Relaxed surfaces of Si19Te8 (R3c)

Miller indices refer to the conventional cell with roughly a = 14.9 Å, c = 18.4 Å. A slab's termination, or an adsorbate's site, needn't be the most stable one. Unless it was free, the lattice is the bulk crystal's, which may come from another functional.

A (11-20) slab (38 Si and 16 Te atoms), relaxed in r2SCAN with the first 22 atoms held:
54
Lattice="10.5473 0 0 0.1733 14.9763 0 0 0 21.6874" pbc="T T F"
Si 5.752 12.018 9.472
Si 8.743 9.584 9.62
Si 8.133 11.855 9.626
Si 3.269 2.177 9.7
Te 10.049 2.188 9.851
Te 4.993 9.582 9.944
Si 2.926 14.864 9.886
Si 1.57 3.686 10.309
Si 7.244 7.998 10.503
Si 9.675 13.319 10.74
Te 9.439 6.015 10.83
Te 4.166 6.015 10.858
Si 4.402 13.319 10.948
Si 1.97 7.998 11.184
Si 6.844 3.686 11.378
Te 10.267 9.582 11.743
Te 4.775 2.188 11.836
Si 8.2 14.864 11.802
Si 8.543 2.177 11.987
Si 3.469 9.584 12.068
Si 2.859 11.855 12.061
Si 0.478 12.018 12.216
Te 8.343 8.062 6.651
Te 3.689 4.891 6.923
Si 5.326 7.123 7.021
Te 6.75 1.576 7.223
Te 3.803 14.554 7.445
Si 4.122 11.977 7.633
Si 3.712 8.861 7.728
Si 8.608 3.398 7.778
Si 10.225 8.788 8.035
Si 5.042 3.066 8.312
Si 1.755 7.839 8.826
Si 2.345 5.558 9.021
Si 6.859 4.289 9.145
Si 6.087 6.484 9.141
Si 0.791 14.028 9.086
Te 1.927 11.609 9.18
Si 1.585 4.289 12.542
Si 0.813 6.484 12.546
Te 7.201 11.609 12.507
Si 6.065 14.028 12.602
Si 7.619 5.558 12.666
Si 7.029 7.839 12.861
Si 10.315 3.066 13.375
Si 4.952 8.788 13.652
Si 3.334 3.398 13.909
Si 8.986 8.861 13.959
Si 9.396 11.977 14.054
Te 9.077 14.554 14.243
Te 1.477 1.576 14.464
Si 10.6 7.123 14.666
Te 8.962 4.891 14.764
Te 3.07 8.062 15.036

A (01-12) slab (76 Si and 32 Te atoms), relaxed in r2SCAN with the first 46 atoms held:
108
Lattice="10.5473 0 0 0 14.8548 0 0 0 28.9753" pbc="T T F"
Si 4.882 9.769 11.398
Si 10.156 12.513 11.398
Si 5.511 7.508 11.555
Si 0.237 14.774 11.555
Te 7.017 0 11.8
Te 1.743 7.427 11.8
Si 9.182 1.497 12.242
Si 3.909 5.93 12.242
Si 0.959 11.037 12.698
Si 6.232 11.245 12.698
Te 1.108 3.7 12.883
Te 6.382 3.728 12.883
Si 4.482 2.01 13.281
Si 9.755 5.418 13.281
Si 9.803 9.471 13.315
Si 4.529 12.812 13.315
Te 6.995 7.521 13.706
Te 1.722 14.762 13.706
Si 7.708 10.183 14.244
Si 2.434 12.099 14.244
Si 5.186 0 14.357
Si 10.46 7.427 14.357
Si 8.915 1.705 14.618
Si 3.641 5.722 14.618
Te 3.594 9.39 14.662
Te 8.867 12.892 14.662
Si 3.304 3.373 14.866
Si 8.577 4.054 14.866
Si 7.359 0.034 15.341
Si 2.086 7.394 15.341
Si 0.319 0.837 15.681
Si 5.592 6.59 15.681
Te 5.554 2.814 16.45
Te 0.28 4.613 16.45
Te 3.676 0 16.467
Si 1.805 2.49 16.452
Si 7.078 4.938 16.452
Te 8.949 7.427 16.467
Si 7.191 9.997 16.533
Te 0.412 10.149 16.543
Te 5.685 12.134 16.543
Si 1.918 12.285 16.533
Si 5.58 8.427 17.213
Si 0.306 13.856 17.213
Si 1.911 8.045 17.644
Si 7.185 14.237 17.644
Te 7.752 0.818 7.331
Te 2.479 6.61 7.331
Te 3.805 1.929 7.433
Te 9.078 5.499 7.433
Si 3.553 10.935 7.469
Si 8.827 11.347 7.469
Si 7.399 7.469 7.807
Si 2.126 14.813 7.807
Si 9.043 9.121 8.189
Si 3.769 13.161 8.189
Si 0.67 8.193 8.402
Si 5.944 14.09 8.402
Te 0.353 2.729 8.816
Te 5.626 4.699 8.816
Te 5.588 10.102 8.874
Te 0.314 12.18 8.874
Si 1.926 10.118 9.012
Si 7.2 12.164 9.012
Si 7.068 2.502 9.159
Si 1.795 4.926 9.159
Si 5.216 1.179 9.518
Si 10.489 6.249 9.518
Si 1.775 0.825 9.992
Si 7.049 6.603 9.992
Si 8.905 3.155 10.525
Si 3.631 4.272 10.525
Si 3.622 1.945 11.047
Si 8.895 5.482 11.047
Te 8.743 9.22 10.966
Te 3.469 13.062 10.966
Si 2.506 9.889 11.287
Si 7.779 12.393 11.287
Si 8.914 10.71 17.909
Si 3.64 11.572 17.909
Te 8.844 1.914 18.271
Te 3.57 5.513 18.271
Si 3.732 9.273 18.385
Si 9.006 13.009 18.385
Si 2.613 3.036 18.657
Si 7.887 4.391 18.657
Si 4.903 2.284 18.934
Si 10.177 5.144 18.934
Si 0.223 7.484 19.222
Si 5.497 14.798 19.222
Te 6.988 7.603 19.47
Te 1.715 14.679 19.47
Si 9.092 9.226 19.696
Si 3.818 13.057 19.696
Si 1.001 3.735 20.305
Si 6.274 3.692 20.305
Si 9.789 2.033 20.723
Si 4.515 5.394 20.723
Si 3.849 8.93 20.704
Si 9.123 13.352 20.704
Te 1.638 7.568 21.468
Te 6.912 14.714 21.468
Si 5.487 7.432 21.589
Si 0.213 14.851 21.589
Te 9.315 10.891 21.656
Te 4.042 11.391 21.656
Si 7.695 2.45 21.972
Si 2.421 4.978 21.972

A (11-20) slab (76 Si and 32 Te atoms), relaxed in r2SCAN with the first 42 atoms held:
108
Lattice="10.5473 0 0 0.1733 14.9763 0 0 0 29.3224" pbc="T T F"
Si 8.55 3.288 11.565
Si 10.229 8.813 11.785
Si 4.881 2.857 11.947
Si 1.365 5.374 12.445
Si 1.633 7.751 12.653
Te 1.743 11.525 12.712
Te 6.867 0.306 12.91
Si 6.717 4.111 12.852
Si 6.066 6.414 12.957
Si 0.831 13.936 12.991
Si 5.752 12.018 13.289
Si 8.743 9.584 13.437
Si 8.133 11.855 13.444
Si 3.269 2.177 13.518
Te 10.049 2.188 13.669
Si 2.926 14.864 13.703
Te 4.993 9.582 13.762
Si 1.57 3.686 14.126
Si 7.244 7.998 14.32
Te 9.439 6.015 14.647
Si 9.675 13.319 14.557
Te 4.166 6.015 14.675
Si 4.402 13.319 14.765
Si 1.97 7.998 15.002
Si 6.844 3.686 15.196
Te 10.267 9.582 15.561
Si 8.2 14.864 15.619
Te 4.775 2.188 15.654
Si 8.543 2.177 15.805
Si 3.469 9.584 15.885
Si 2.859 11.855 15.879
Si 0.478 12.018 16.033
Si 6.105 13.936 16.332
Te 1.593 0.306 16.412
Si 0.792 6.414 16.365
Si 1.443 4.111 16.47
Te 7.016 11.525 16.61
Si 6.906 7.751 16.67
Si 6.639 5.374 16.878
Si 10.154 2.857 17.376
Si 4.955 8.813 17.538
Si 3.276 3.288 17.758
Te 9.565 12.835 7.126
Si 8.95 5.39 7.273
Te 10.044 2.126 7.506
Te 4.971 10.631 7.569
Si 2.742 4.488 8.243
Si 7.419 11.512 8.212
Si 1.33 0.759 8.467
Si 0.285 4.443 8.489
Si 5.842 6.522 8.573
Si 8.106 7.196 8.553
Si 3.089 2.214 8.896
Te 7.123 4.202 8.904
Te 1.737 7.917 8.858
Si 8.468 9.529 8.891
Si 6.863 0.494 8.959
Si 0.611 13.565 9.037
Si 0.147 9.752 9.708
Si 6.892 13.2 9.747
Si 3.829 10.709 9.92
Si 1.621 11.587 10.016
Si 4.926 1.302 10.114
Si 10.336 4.628 10.823
Te 3.495 4.927 10.832
Si 5.304 7.221 10.796
Si 8.199 1.024 10.859
Te 1.349 1.959 10.903
Si 3.278 8.482 10.896
Te 6.853 9.543 10.923
Te 8.833 6.752 11.042
Si 5.186 12.271 11.038
Te 3.639 14.325 11.034
Si 10.309 14.616 10.989
Te 8.918 12.361 11.078
Te 3.644 12.361 18.245
Te 3.559 6.752 18.28
Si 10.46 12.271 18.285
Te 8.913 14.325 18.289
Si 5.035 14.616 18.333
Te 6.622 1.959 18.419
Si 8.552 8.482 18.427
Te 1.579 9.543 18.4
Si 2.925 1.024 18.463
Si 5.062 4.628 18.5
Te 8.768 4.927 18.49
Si 10.577 7.221 18.526
Si 10.2 1.302 19.208
Si 6.895 11.587 19.307
Si 9.103 10.709 19.403
Si 5.421 9.752 19.614
Si 1.618 13.2 19.576
Si 5.884 13.565 20.285
Si 1.59 0.494 20.364
Si 8.362 2.214 20.426
Te 1.849 4.202 20.418
Si 3.195 9.529 20.431
Te 7.011 7.917 20.464
Si 0.569 6.522 20.75
Si 5.558 4.443 20.834
Si 2.832 7.196 20.77
Si 6.603 0.759 20.856
Si 8.016 4.488 21.079
Si 2.145 11.512 21.11
Te 4.77 2.126 21.816
Te 10.245 10.631 21.754
Si 3.677 5.39 22.049
Te 4.292 12.835 22.197

A (01-12) slab (76 Si and 32 Te atoms), relaxed in r2SCAN with the first 50 atoms held:
108
Lattice="10.5473 0 0 0 14.8548 0 0 0 29.1702" pbc="T T F"
Si 4.482 2.01 11.366
Si 9.755 5.418 11.366
Si 9.803 9.471 11.4
Si 4.529 12.812 11.4
Te 6.995 7.521 11.791
Te 1.722 14.762 11.791
Si 7.708 10.183 12.329
Si 2.434 12.099 12.329
Si 5.186 0 12.442
Si 10.46 7.427 12.442
Si 8.915 1.705 12.703
Si 3.641 5.722 12.703
Te 3.594 9.39 12.747
Te 8.867 12.892 12.747
Si 3.304 3.373 12.951
Si 8.577 4.054 12.951
Si 7.359 0.034 13.426
Si 2.086 7.394 13.426
Si 0.319 0.837 13.766
Si 5.592 6.59 13.766
Si 1.805 2.49 14.537
Te 5.554 2.814 14.535
Te 0.28 4.613 14.535
Si 7.078 4.938 14.537
Te 3.676 0 14.552
Te 8.949 7.427 14.552
Si 7.191 9.997 14.618
Te 0.412 10.149 14.629
Te 5.685 12.134 14.629
Si 1.918 12.285 14.618
Si 5.58 8.427 15.298
Si 0.306 13.856 15.298
Si 1.911 8.045 15.729
Si 7.185 14.237 15.729
Si 8.89 10.606 16.127
Si 3.617 11.676 16.127
Te 8.805 1.765 16.478
Te 3.531 5.662 16.478
Si 3.744 9.332 16.552
Si 9.017 12.95 16.552
Si 2.415 2.496 16.808
Si 7.688 4.931 16.808
Si 4.796 2.342 16.971
Si 10.069 5.086 16.971
Si 5.424 0.08 17.128
Si 0.151 7.347 17.128
Te 1.657 0 17.373
Te 6.93 7.427 17.373
Si 9.096 8.924 17.815
Si 3.822 13.358 17.815
Te 0.069 2.59 7.048
Te 5.343 4.837 7.048
Si 5.512 0.993 7.881
Si 0.239 6.435 7.881
Si 1.943 0.323 8.158
Si 7.216 7.104 8.158
Si 6.538 2.994 8.318
Si 1.265 4.434 8.318
Si 8.801 3.284 8.732
Si 3.527 4.143 8.732
Te 8.886 9.246 8.972
Si 2.481 10.467 8.979
Si 7.754 11.815 8.979
Te 3.612 13.036 8.972
Si 3.646 1.779 9.165
Si 8.919 5.648 9.165
Te 1.689 7.501 9.783
Si 5.441 7.517 9.77
Si 0.168 14.765 9.77
Te 6.963 14.781 9.783
Si 4.429 9.649 10.196
Si 9.703 12.633 10.196
Si 9.026 1.483 10.31
Si 3.752 5.944 10.31
Si 0.923 11.091 10.766
Si 6.196 11.191 10.766
Te 1.031 3.652 10.954
Te 6.305 3.775 10.954
Si 0.919 3.668 18.324
Si 6.192 3.759 18.324
Te 6.02 10.952 18.519
Te 0.747 11.33 18.519
Si 9.703 2.153 18.783
Si 4.429 5.274 18.783
Si 3.937 9.211 18.983
Si 9.211 13.071 18.983
Te 6.778 0.046 19.334
Te 1.504 7.382 19.334
Si 7.879 3.053 19.956
Si 2.605 4.374 19.956
Si 10.021 0.237 20.104
Si 4.747 7.19 20.104
Si 8.803 9.137 20.137
Si 3.529 13.146 20.137
Si 1.828 0.02 20.158
Si 7.102 7.408 20.158
Si 3.203 10.809 20.635
Si 8.477 11.473 20.635
Te 3.319 1.964 20.77
Te 8.593 5.463 20.77
Si 0.953 10.406 20.97
Si 6.227 11.876 20.97
Si 0.101 8.273 21.371
Si 5.375 14.009 21.371
Te 8.803 1.582 21.971
Te 3.529 5.846 21.971
Te 4.944 10.241 22.415
Te 10.218 12.041 22.415

A (10-10) slab (114 Si and 48 Te atoms), relaxed in r2SCAN with the first 54 atoms held:
162
Lattice="14.8548 0 0 0 18.418 0 0 0 26.5434" pbc="T T F"
Si 12.359 2.095 11.418
Si 2.496 11.304 11.418
Te 3.728 4.246 11.592
Te 11.127 13.455 11.592
Te 0 2.996 11.706
Si 0 6.141 11.706
Te 0 8.736 11.706
Te 0 12.205 11.706
Si 0 15.35 11.706
Te 0 17.945 11.706
Si 11.245 4.183 11.821
Si 3.61 13.392 11.821
Si 6.81 1.511 12.456
Si 8.045 10.72 12.456
Si 12.812 5.676 12.846
Si 5.722 7.253 12.81
Te 9.39 7.316 12.823
Si 2.043 14.885 12.846
Te 5.465 16.525 12.823
Si 9.133 16.462 12.81
Si 2.01 5.676 12.905
Si 3.373 7.651 12.94
Si 12.845 14.885 12.905
Si 11.482 16.859 12.94
Si 2.57 0.604 13.097
Si 7.508 3.673 13.073
Si 12.285 9.813 13.097
Si 7.347 12.882 13.073
Si 12.365 0.604 13.236
Si 2.49 9.813 13.236
Si 9.769 3.911 13.675
Si 7.394 8.746 13.654
Si 5.086 13.12 13.675
Si 7.461 17.955 13.654
Si 0.999 2.095 14.011
Si 5.93 5.164 13.976
Si 12.099 7.651 14.009
Si 13.856 11.304 14.011
Si 8.924 14.373 13.976
Si 2.756 16.859 14.009
Te 4.706 1.489 14.315
Te 10.149 10.698 14.315
Te 10.242 1.489 14.477
Te 4.613 10.698 14.477
Si 1.905 4.183 14.774
Si 12.95 13.392 14.774
Si 14.018 0.842 14.893
Te 14.762 7.628 14.902
Si 0.837 10.051 14.893
Te 0.093 16.837 14.902
Te 13.09 4.246 14.991
Te 1.765 13.455 14.991
Si 4.248 3.911 15.125
Si 10.606 13.12 15.125
Te 9.641 5.443 6.658
Te 5.214 14.652 6.658
Si 7.344 2.506 7.032
Si 7.511 11.715 7.032
Si 4.814 8.496 7.076
Si 10.04 17.705 7.076
Te 3.626 1.328 7.239
Te 7.412 9.054 7.17
Te 11.229 10.537 7.239
Te 7.443 18.263 7.17
Si 14.185 7.494 8.004
Si 0.67 16.703 8.004
Si 9.376 3.208 8.071
Si 5.479 12.417 8.071
Te 13.262 4.019 8.294
Te 1.593 13.228 8.294
Si 10.582 1.176 8.424
Si 4.272 10.385 8.424
Si 5.493 2.574 8.544
Si 9.362 11.783 8.544
Si 9.902 6.614 8.871
Si 4.837 6.962 8.939
Si 4.953 15.823 8.871
Si 10.018 16.171 8.939
Si 4.318 4.627 8.974
Si 10.537 13.836 8.974
Si 0.006 0.29 9.189
Si 12.827 1.611 9.18
Si 1.955 1.74 9.159
Si 14.849 9.499 9.189
Si 2.028 10.82 9.18
Si 12.9 10.949 9.159
Si 2.081 4.103 9.374
Si 0.216 5.612 9.387
Si 12.774 13.312 9.374
Si 14.638 14.821 9.387
Si 8.344 8.306 9.519
Si 6.511 17.515 9.519
Te 12.16 7.459 9.823
Te 2.694 16.668 9.823
Si 9.817 4.562 9.973
Si 5.038 13.771 9.973
Te 2.782 7.663 10.242
Te 12.072 16.872 10.242
Si 5.566 1.075 10.437
Si 9.289 10.284 10.437
Te 7.359 4.639 10.644
Si 6.503 7.239 10.567
Te 7.496 13.848 10.644
Si 8.352 16.448 10.567
Si 3.256 0.669 10.804
Te 9.391 1.01 10.78
Si 11.599 9.878 10.804
Te 5.463 10.219 10.78
Si 10.54 4.955 15.731
Si 4.315 14.164 15.731
Te 7.479 6.036 15.895
Te 7.376 15.245 15.895
Te 3.634 7.271 15.951
Si 7.37 8.93 16.027
Te 11.221 16.48 15.951
Si 7.485 18.139 16.027
Te 7.37 2.476 16.059
Te 7.485 11.685 16.059
Si 11.15 7.226 16.154
Si 3.705 16.435 16.154
Si 0.513 4.531 16.88
Si 14.342 13.74 16.88
Si 10.787 1.459 17.003
Si 4.068 10.668 17.003
Si 13.146 1.181 17.091
Si 9.434 8.579 17.079
Si 1.709 10.39 17.091
Si 5.42 17.788 17.079
Si 14.633 6.805 17.344
Si 0.221 16.014 17.344
Si 4.725 3.67 17.412
Si 5.414 8.675 17.358
Si 10.13 12.879 17.412
Si 9.441 17.884 17.358
Si 10.231 3.637 17.719
Si 1.735 8.076 17.726
Si 4.623 12.846 17.719
Si 13.119 17.285 17.726
Si 4.821 1.397 18.12
Si 6.362 5.29 18.089
Si 10.034 10.606 18.12
Si 8.493 14.499 18.089
Si 12.298 7.251 18.295
Si 2.557 16.46 18.295
Si 14.302 2.846 18.397
Si 7.913 3.498 18.367
Si 0.552 12.055 18.397
Si 6.942 12.707 18.367
Te 2.437 0.759 18.711
Si 3.515 6.836 18.659
Te 12.418 9.968 18.711
Si 11.34 16.045 18.659
Te 2.605 4.452 18.759
Te 12.25 13.661 18.759
Te 9.374 7.111 19.105
Te 5.481 16.32 19.105
Te 12.213 4.181 19.223
Te 2.642 13.39 19.223
Si 5.72 7.29 19.349
Si 9.135 16.499 19.349
Te 6.892 1.618 19.773
Te 7.963 10.827 19.773

A (0001) slab (76 Si and 32 Te atoms), relaxed in r2SCAN with the first 51 atoms held:
108
Lattice="14.8548 0 0 -7.4274 12.8646 0 0 0 28.3577" pbc="T T F"
Te 7.427 4.288 11.619
Si 0.034 6.237 11.63
Si -2.043 9.717 11.63
Si 2.01 9.775 11.63
Te 0 0 12.019
Si 0 8.576 12.094
Si 7.347 1.367 12.696
Si 9.997 5.679 12.696
Si 4.938 5.818 12.696
Si 5.086 1.969 12.935
Si 10.606 3.42 12.935
Si 6.59 7.476 12.935
Si 3.61 0.115 13.206
Si 12.95 3.069 13.206
Si 5.722 9.681 13.206
Te 1.765 3.285 13.269
Te -5.465 9.694 13.269
Te 3.7 12.751 13.269
Si -0.617 5.038 13.604
Te -2.721 6.898 13.582
Te 2.814 7.059 13.582
Si 3.373 9.811 13.604
Si -2.756 10.88 13.604
Te -0.093 11.772 13.582
Si 8.924 2.27 14.188
Si 4.931 4.001 14.188
Si 8.427 6.594 14.188
Si 2.043 1.141 14.699
Si 12.845 1.199 14.699
Te 0 8.576 14.689
Si 7.394 10.525 14.699
Te 7.427 4.288 15.088
Si 0 0 15.164
Si 0.08 5.655 15.766
Si -2.57 9.967 15.766
Si 2.49 10.107 15.766
Si 2.342 6.258 16.004
Si -3.179 7.708 16.004
Si 0.837 11.764 16.004
Te 5.465 1.117 16.339
Si 9.133 1.104 16.276
Te 11.155 4.174 16.339
Si 3.818 4.403 16.276
Si 9.332 7.357 16.276
Te 5.662 7.573 16.339
Si 11.482 1.234 16.674
Si 2.756 2.304 16.674
Te 0.093 3.196 16.651
Si 8.045 9.326 16.674
Te -4.706 11.186 16.651
Te 4.613 11.347 16.651
Te 2.546 4.965 7.79
Te -4.4 8.177 7.79
Te 1.855 12.587 7.79
Si 8.393 1.859 9.004
Si 7.427 4.288 8.992
Si 4.841 4.667 9.004
Si 9.048 6.339 9.004
Si 2.413 1.375 9.414
Si 12.457 1.403 9.414
Si 7.411 10.087 9.414
Te -1.86 5.578 9.973
Te 3.527 8.464 9.973
Te -1.667 11.687 9.973
Te 4.677 2.343 10.23
Te 10.487 2.879 10.23
Te 7.118 7.643 10.23
Si 1.742 5.147 10.274
Si -3.841 8.783 10.274
Si 2.099 11.8 10.274
Si 7.717 0.371 10.654
Si 3.89 5.996 10.654
Si 10.675 6.498 10.654
Si 1.233 2.909 10.761
Si -5.524 10.342 10.761
Si 4.292 12.478 10.761
Si -1.024 2.254 11.128
Si 5.988 10.85 11.128
Si -4.963 12.625 11.128
Si -1.489 6.557 17.348
Si 2.493 8.297 17.348
Si -1.004 10.876 17.348
Te 0 0 17.722
Si 8.204 2.108 18.243
Si 5.151 4.705 18.243
Si 8.927 6.051 18.243
Te 0 8.576 18.339
Si 7.427 4.288 18.568
Si 6.142 1.015 18.785
Si 2.432 1.435 18.839
Si 12.396 1.388 18.839
Si 10.904 4.812 18.785
Si 5.236 7.038 18.785
Si 7.455 10.041 18.839
Si -0.905 3.22 19.049
Si 5.092 10.471 19.049
Si -4.186 12.039 19.049
Si -1.797 5.451 19.496
Si 3.606 8.583 19.496
Si -1.808 11.696 19.496
Te 10.222 2.559 19.919
Te 4.533 2.733 19.919
Te 7.528 7.573 19.919
Si 0.899 2.37 20.437
Si -5.824 10.901 20.437
Si 4.925 12.458 20.437
Te 7.427 4.288 21.062
Te 0 0 21.346

A (10-14) slab (114 Si and 48 Te atoms), relaxed in r2SCAN with the first 54 atoms held:
162
Lattice="14.8548 0 0 0 18.2184 0 0 0 26.9052" pbc="T T F"
Si 12.099 4.547 11.465
Si 2.756 13.656 11.465
Si 14.774 1.086 11.74
Te 14.762 3.699 11.745
Te 0 7.082 11.71
Si 0.08 10.195 11.74
Te 0.093 12.809 11.745
Te 0 16.191 11.71
Si 11.037 2.436 11.798
Te 3.7 2.673 11.78
Si 3.818 11.545 11.798
Te 11.155 11.782 11.78
Si 12.513 0.599 12.167
Si 2.342 9.708 12.167
Si 7.394 5.251 12.377
Si 7.461 14.36 12.377
Si 11.676 8.342 12.656
Si 3.179 17.452 12.656
Si 9.332 8.764 12.793
Si 5.523 17.874 12.793
Te 5.662 8.582 12.926
Te 9.192 17.691 12.926
Si 2.49 6.004 13.24
Si 12.285 6.135 13.193
Si 12.365 15.113 13.24
Si 2.57 15.244 13.193
Si 1.497 0.738 13.448
Si 13.358 9.847 13.448
Si 9.471 1.973 13.55
Si 5.384 11.083 13.55
Si 5.418 1.919 13.569
Si 7.427 3.204 13.603
Si 9.437 11.028 13.569
Si 7.427 12.313 13.603
Si 8.045 7.044 13.832
Si 6.81 16.153 13.832
Si 0.837 4.524 14.023
Si 2.496 8.218 14.032
Si 14.018 13.633 14.023
Si 12.359 17.327 14.032
Te 10.149 5.286 14.437
Te 4.706 14.395 14.437
Te 4.613 5.134 14.492
Te 10.242 14.243 14.492
Si 13.856 5.776 14.905
Si 0.999 14.885 14.905
Si 1.705 2.539 15.022
Te 0 8.251 14.977
Si 13.149 11.648 15.022
Te 0 17.36 14.977
Te 12.892 2.548 15.085
Te 1.963 11.658 15.085
Si 4.054 2.551 15.44
Si 10.8 11.66 15.44
Te 8.553 2.99 5.981
Te 6.301 12.099 5.981
Si 10.07 7.581 7.176
Si 4.785 16.69 7.176
Te 7.475 7.023 7.259
Te 7.38 16.133 7.259
Te 3.698 5.653 7.449
Te 11.157 14.762 7.449
Si 7.43 4.449 7.687
Si 7.425 13.558 7.687
Si 9.52 3.714 8.235
Si 0.761 8.37 8.203
Si 5.334 12.824 8.235
Si 14.094 17.479 8.203
Si 1.882 2.615 8.319
Si 12.972 11.724 8.319
Te 13.047 2.594 8.413
Si 10.706 5.703 8.446
Te 1.808 11.704 8.413
Si 4.149 14.812 8.446
Si 4.821 9.091 8.557
Si 10.034 18.2 8.557
Si 5.371 4.206 8.764
Si 9.484 13.316 8.764
Si 4.038 2.253 9.143
Si 10.066 9.103 9.054
Si 10.817 11.362 9.143
Si 4.789 18.212 9.054
Si 1.959 4.811 9.197
Si 12.896 13.92 9.197
Si 12.84 5.011 9.251
Si 0.052 6.302 9.269
Si 2.014 14.12 9.251
Si 14.802 15.411 9.269
Si 0.317 1.134 9.376
Si 14.538 10.243 9.376
Si 6.452 7.725 9.667
Si 8.403 16.834 9.667
Si 9.807 1.979 9.812
Si 5.048 11.088 9.812
Te 2.818 8.249 10.01
Te 12.037 17.358 10.01
Te 12.224 8.317 10.154
Te 2.63 17.426 10.154
Te 7.365 2.182 10.591
Si 5.694 5.668 10.644
Si 8.337 8.862 10.627
Te 7.49 11.292 10.591
Si 9.161 14.777 10.644
Si 6.518 17.972 10.627
Te 9.564 5.802 10.937
Te 5.291 14.911 10.937
Si 3.303 5.717 11.016
Si 11.552 14.826 11.016
Si 10.55 1.713 15.648
Si 4.304 10.823 15.648
Si 3.688 8.605 16.04
Si 11.167 17.714 16.04
Te 7.403 0.618 16.106
Te 7.41 4.078 16.091
Si 7.436 7.028 16.094
Te 7.452 9.727 16.106
Te 7.445 13.187 16.091
Si 7.419 16.137 16.094
Te 11.161 8.772 16.231
Te 3.694 17.881 16.231
Si 5.148 6.782 16.4
Si 9.707 15.891 16.4
Si 0.069 2.308 16.83
Si 14.786 11.417 16.83
Si 10.625 5.244 16.994
Si 4.23 14.354 16.994
Si 13.015 5.642 17.181
Si 1.84 14.751 17.181
Si 14.722 -0.001 17.433
Si 0.132 9.108 17.433
Si 10.135 2.985 17.544
Si 4.72 12.094 17.544
Si 4.578 3.029 17.717
Si 10.276 12.138 17.717
Si 8.841 6.593 17.926
Si 6.013 15.702 17.926
Si 12.965 7.946 17.998
Si 1.89 17.056 17.998
Si 2.503 8.713 18.071
Si 12.351 17.822 18.071
Si 4.892 5.363 18.236
Si 9.963 14.472 18.236
Si 6.181 1.398 18.259
Si 8.674 10.507 18.259
Si 8.496 1.533 18.417
Si 6.358 10.642 18.417
Si 14.235 3.943 18.504
Si 0.62 13.052 18.504
Si 9.972 8.57 18.582
Si 4.882 17.679 18.582
Te 2.539 6.233 19.022
Te 12.316 15.342 19.022
Te 12.222 2.261 19.064
Te 2.633 11.37 19.064
Te 2.649 2.198 19.214
Te 12.206 11.308 19.214
Te 5.127 8.756 19.393
Te 9.728 17.865 19.393
Te 7.179 5.439 19.568
Te 7.676 14.548 19.568
Si 11.874 8.762 19.999
Si 2.98 17.871 19.999
